Relaxed surfaces of BaLa2O4 (Pnma)

Miller indices refer to the conventional cell with roughly a = 10.7 Å, b = 3.7 Å, c = 12.7 Å. A slab's termination, or an adsorbate's site, needn't be the most stable one. Unless it was free, the lattice is the bulk crystal's, which may come from another functional.

A (100) slab with F added as an adsorbate (8 Ba, 1 F, 16 La and 32 O atoms, net moment 1 μB), relaxed in r2SCAN with the first 40 atoms held:
57
Lattice="7.4054 0 0 0 12.6515 0 0 0 26.5313" pbc="T T F"
Ba 2.777 4.335 6.87
Ba 6.48 4.335 6.87
O 0.926 2.525 7.174
O 4.628 2.525 7.174
O 0.926 6.086 7.895
O 4.628 6.086 7.895
La 2.777 1.394 8.439
La 6.48 1.394 8.439
La 2.777 7.711 8.599
La 6.48 7.711 8.599
O 2.777 11.751 8.688
O 6.48 11.751 8.688
O 0.926 8.87 9.318
O 4.628 8.87 9.318
O 2.777 3.654 9.454
O 6.48 3.654 9.454
La 0.926 11.203 9.997
La 4.628 11.203 9.997
O 0.926 1.024 10.087
O 4.628 1.024 10.087
La 0.926 4.846 10.222
La 4.628 4.846 10.222
O 2.777 6.592 10.572
O 6.48 6.592 10.572
O 2.777 10.386 11.618
O 6.48 10.386 11.618
Ba 2.777 1.864 12.002
Ba 6.48 1.864 12.002
Ba 0.926 8.19 12.029
Ba 4.628 8.19 12.029
O 0.926 4.06 12.414
O 4.628 4.06 12.414
O 0.926 0.266 13.459
O 4.628 0.266 13.459
La 2.777 11.171 13.809
La 6.48 11.171 13.809
O 2.777 7.35 13.944
O 6.48 7.35 13.944
La 2.777 4.877 14.034
La 6.48 4.877 14.034
O 0.915 9.888 14.416
O 4.639 9.886 14.41
O 2.778 2.58 14.72
O 6.48 2.567 14.705
O 0.927 5.473 15.322
O 4.627 5.475 15.323
La 0.925 1.376 15.44
La 4.629 1.375 15.44
La 0.914 7.775 15.595
La 4.641 7.777 15.596
O 2.777 12.419 16.004
O 6.48 12.455 16.115
O 2.778 8.878 16.721
O 6.478 8.835 16.815
Ba 0.985 10.753 17.339
Ba 4.564 10.754 17.345
F 2.772 11.243 18.989

A (100) slab with F added as an adsorbate (8 Ba, 1 F, 16 La and 32 O atoms, net moment 1 μB), relaxed in r2SCAN with the first 40 atoms held:
57
Lattice="7.4054 0 0 0 12.6515 0 0 0 26.5313" pbc="T T F"
Ba 2.777 4.335 6.87
Ba 6.48 4.335 6.87
O 0.926 2.525 7.174
O 4.628 2.525 7.174
O 0.926 6.086 7.895
O 4.628 6.086 7.895
La 2.777 1.394 8.439
La 6.48 1.394 8.439
La 2.777 7.711 8.599
La 6.48 7.711 8.599
O 2.777 11.751 8.688
O 6.48 11.751 8.688
O 0.926 8.87 9.318
O 4.628 8.87 9.318
O 2.777 3.654 9.454
O 6.48 3.654 9.454
La 0.926 11.203 9.997
La 4.628 11.203 9.997
O 0.926 1.024 10.087
O 4.628 1.024 10.087
La 0.926 4.846 10.222
La 4.628 4.846 10.222
O 2.777 6.592 10.572
O 6.48 6.592 10.572
O 2.777 10.386 11.618
O 6.48 10.386 11.618
Ba 2.777 1.864 12.002
Ba 6.48 1.864 12.002
Ba 0.926 8.19 12.029
Ba 4.628 8.19 12.029
O 0.926 4.06 12.414
O 4.628 4.06 12.414
O 0.926 0.266 13.459
O 4.628 0.266 13.459
La 2.777 11.171 13.809
La 6.48 11.171 13.809
O 2.777 7.35 13.944
O 6.48 7.35 13.944
La 2.777 4.877 14.034
La 6.48 4.877 14.034
O 0.926 9.912 14.513
O 4.629 9.88 14.48
O 2.764 2.578 14.752
O 6.493 2.578 14.752
O 0.926 5.501 15.334
O 4.628 5.453 15.319
La 4.628 1.371 15.434
La 0.925 1.403 15.556
La 4.628 7.734 15.587
La 0.926 7.788 15.637
O 2.901 12.3 15.985
O 6.358 12.302 15.986
O 2.78 8.876 16.822
O 6.477 8.877 16.823
Ba 4.629 10.701 17.16
Ba 0.926 10.887 17.215
F 0.928 0.709 17.864

A (100) slab with F added as an adsorbate (8 Ba, 1 F, 16 La and 32 O atoms, net moment 1 μB), relaxed in r2SCAN with the first 40 atoms held:
57
Lattice="7.4054 0 0 0 12.6515 0 0 0 26.5313" pbc="T T F"
Ba 2.777 4.335 6.87
Ba 6.48 4.335 6.87
O 0.926 2.525 7.174
O 4.628 2.525 7.174
O 0.926 6.086 7.895
O 4.628 6.086 7.895
La 2.777 1.394 8.439
La 6.48 1.394 8.439
La 2.777 7.711 8.599
La 6.48 7.711 8.599
O 2.777 11.751 8.688
O 6.48 11.751 8.688
O 0.926 8.87 9.318
O 4.628 8.87 9.318
O 2.777 3.654 9.454
O 6.48 3.654 9.454
La 0.926 11.203 9.997
La 4.628 11.203 9.997
O 0.926 1.024 10.087
O 4.628 1.024 10.087
La 0.926 4.846 10.222
La 4.628 4.846 10.222
O 2.777 6.592 10.572
O 6.48 6.592 10.572
O 2.777 10.386 11.618
O 6.48 10.386 11.618
Ba 2.777 1.864 12.002
Ba 6.48 1.864 12.002
Ba 0.926 8.19 12.029
Ba 4.628 8.19 12.029
O 0.926 4.06 12.414
O 4.628 4.06 12.414
O 0.926 0.266 13.459
O 4.628 0.266 13.459
La 2.777 11.171 13.809
La 6.48 11.171 13.809
O 2.777 7.35 13.944
O 6.48 7.35 13.944
La 2.777 4.877 14.034
La 6.48 4.877 14.034
O 6.479 2.528 14.518
O 0.936 9.907 14.518
O 4.617 9.906 14.516
O 2.777 2.587 14.82
O 0.924 5.449 15.325
O 4.63 5.449 15.326
La 0.867 1.448 15.512
La 4.69 1.449 15.513
La 0.92 7.729 15.596
La 4.631 7.729 15.596
O 6.479 12.128 15.943
O 2.776 12.366 16.144
O 6.479 8.839 16.834
O 2.776 8.883 16.837
F 6.482 1.813 17.233
Ba 0.948 10.699 17.158
Ba 4.633 10.7 17.158

A (100) slab with F added as an adsorbate (8 Ba, 1 F, 16 La and 32 O atoms, net moment 1 μB), relaxed in HSE06+D4 with the first 40 atoms held:
57
Lattice="7.4054 0 0 0 12.6515 0 0 0 26.5313" pbc="T T F"
Ba 2.777 4.335 6.87
Ba 6.48 4.335 6.87
O 0.926 2.525 7.174
O 4.628 2.525 7.174
O 0.926 6.086 7.895
O 4.628 6.086 7.895
La 2.777 1.394 8.439
La 6.48 1.394 8.439
La 2.777 7.711 8.599
La 6.48 7.711 8.599
O 2.777 11.751 8.688
O 6.48 11.751 8.688
O 0.926 8.87 9.318
O 4.628 8.87 9.318
O 2.777 3.654 9.454
O 6.48 3.654 9.454
La 0.926 11.203 9.997
La 4.628 11.203 9.997
O 0.926 1.024 10.087
O 4.628 1.024 10.087
La 0.926 4.846 10.222
La 4.628 4.846 10.222
O 2.777 6.592 10.572
O 6.48 6.592 10.572
O 2.777 10.386 11.618
O 6.48 10.386 11.618
Ba 2.777 1.864 12.002
Ba 6.48 1.864 12.002
Ba 0.926 8.19 12.029
Ba 4.628 8.19 12.029
O 0.926 4.06 12.414
O 4.628 4.06 12.414
O 0.926 0.266 13.459
O 4.628 0.266 13.459
La 2.777 11.171 13.809
La 6.48 11.171 13.809
O 2.777 7.35 13.944
O 6.48 7.35 13.944
La 2.777 4.877 14.034
La 6.48 4.877 14.034
O 0.893 9.952 14.554
O 4.661 9.953 14.554
O 2.777 2.564 14.701
O 6.48 2.56 14.684
O 0.938 5.459 15.302
O 4.616 5.459 15.302
La 0.921 1.392 15.395
La 4.633 1.391 15.395
La 1 7.735 15.517
La 4.554 7.735 15.517
O 2.777 12.407 15.978
O 6.48 12.439 16.104
O 2.777 8.794 16.716
O 6.48 8.864 16.954
Ba 1.052 10.819 17.272
Ba 4.502 10.819 17.273
F 2.777 11.338 18.963

A (100) slab with F added as an adsorbate (8 Ba, 1 F, 16 La and 32 O atoms, net moment 1 μB), relaxed in HSE06+D4 with the first 40 atoms held:
57
Lattice="7.4054 0 0 0 12.6515 0 0 0 26.5313" pbc="T T F"
Ba 2.777 4.335 6.87
Ba 6.48 4.335 6.87
O 0.926 2.525 7.174
O 4.628 2.525 7.174
O 0.926 6.086 7.895
O 4.628 6.086 7.895
La 2.777 1.394 8.439
La 6.48 1.394 8.439
La 2.777 7.711 8.599
La 6.48 7.711 8.599
O 2.777 11.751 8.688
O 6.48 11.751 8.688
O 0.926 8.87 9.318
O 4.628 8.87 9.318
O 2.777 3.654 9.454
O 6.48 3.654 9.454
La 0.926 11.203 9.997
La 4.628 11.203 9.997
O 0.926 1.024 10.087
O 4.628 1.024 10.087
La 0.926 4.846 10.222
La 4.628 4.846 10.222
O 2.777 6.592 10.572
O 6.48 6.592 10.572
O 2.777 10.386 11.618
O 6.48 10.386 11.618
Ba 2.777 1.864 12.002
Ba 6.48 1.864 12.002
Ba 0.926 8.19 12.029
Ba 4.628 8.19 12.029
O 0.926 4.06 12.414
O 4.628 4.06 12.414
O 0.926 0.266 13.459
O 4.628 0.266 13.459
La 2.777 11.171 13.809
La 6.48 11.171 13.809
O 2.777 7.35 13.944
O 6.48 7.35 13.944
La 2.777 4.877 14.034
La 6.48 4.877 14.034
O 0.933 9.838 14.315
O 4.624 9.845 14.326
O 2.778 2.634 14.701
O 6.478 2.575 14.714
O 0.953 5.519 15.264
O 4.595 5.529 15.264
La 0.922 1.378 15.402
La 4.631 1.376 15.403
La 0.841 7.814 15.619
La 4.697 7.819 15.625
O 2.777 12.444 15.975
O 6.48 12.46 16.069
O 2.773 8.917 16.645
O 6.48 8.862 16.814
Ba 1.016 10.762 17.323
Ba 4.562 10.768 17.317
F 2.794 11.256 18.971

A (100) slab (8 Ba, 16 La and 32 O atoms), relaxed in HSE06+D4 with the first 40 atoms held:
56
Lattice="7.4054 0 0 0 12.6515 0 0 0 26.5313" pbc="T T F"
Ba 2.777 4.335 6.87
Ba 6.48 4.335 6.87
O 0.926 2.525 7.174
O 4.628 2.525 7.174
O 0.926 6.086 7.895
O 4.628 6.086 7.895
La 2.777 1.394 8.439
La 6.48 1.394 8.439
La 2.777 7.711 8.599
La 6.48 7.711 8.599
O 2.777 11.751 8.688
O 6.48 11.751 8.688
O 0.926 8.87 9.318
O 4.628 8.87 9.318
O 2.777 3.654 9.454
O 6.48 3.654 9.454
La 0.926 11.203 9.997
La 4.628 11.203 9.997
O 0.926 1.024 10.087
O 4.628 1.024 10.087
La 0.926 4.846 10.222
La 4.628 4.846 10.222
O 2.777 6.592 10.572
O 6.48 6.592 10.572
O 2.777 10.386 11.618
O 6.48 10.386 11.618
Ba 2.777 1.864 12.002
Ba 6.48 1.864 12.002
Ba 0.926 8.19 12.029
Ba 4.628 8.19 12.029
O 0.926 4.06 12.414
O 4.628 4.06 12.414
O 0.926 0.266 13.459
O 4.628 0.266 13.459
La 2.777 11.171 13.809
La 6.48 11.171 13.809
O 2.777 7.35 13.944
O 6.48 7.35 13.944
La 2.777 4.877 14.034
La 6.48 4.877 14.034
O 0.926 9.983 14.542
O 4.628 9.983 14.542
O 2.777 2.55 14.705
O 6.48 2.55 14.705
O 0.926 5.44 15.313
O 4.628 5.44 15.313
La 0.926 1.385 15.397
La 4.628 1.385 15.397
La 0.926 7.722 15.553
La 4.628 7.722 15.553
O 2.777 12.409 16.098
O 6.48 12.409 16.098
O 2.777 8.86 16.808
O 6.48 8.86 16.808
Ba 0.926 10.654 17.105
Ba 4.628 10.654 17.105
